Relaxed structures from a DFT study of gaseous SbF5; name: antimony pentafluoride

They can include metastable forms and fragments. An ion may have rearranged or come apart. Learned potentials proposed many of the starting structures.

The neutral form of SbF5 (5 F and 1 Sb atoms, singlet), relaxed in ωB97X-D3(BJ):
6
pbc="F F F"
Sb 0 -0.001 0
F 0.229 1.222 -1.37
F 1.817 -0.397 -0.048
F -1.817 0.394 0.048
F -0.394 -1.766 -0.387
F 0.166 0.548 1.758

The cation of SbF5 (5 F and 1 Sb atoms, charge +1, doublet), relaxed in ωB97X-D3(BJ):
6
pbc="F F F"
Sb 0.363 -0.106 0.032
F 0.4 1.128 -1.297
F 2.061 -0.722 0.205
F -2.134 0.621 -0.186
F -0.636 -1.564 -0.386
F -0.054 0.643 1.632

The anion of SbF5 (5 F and 1 Sb atoms, charge -1, doublet), relaxed in ωB97X-D3(BJ):
6
pbc="F F F"
Sb 0.066 0.299 0.064
F 0.082 0.71 -1.855
F 1.986 -0.104 -0.004
F -1.853 0.709 0.132
F -0.331 -1.51 -0.322
F 0.049 -0.104 1.985
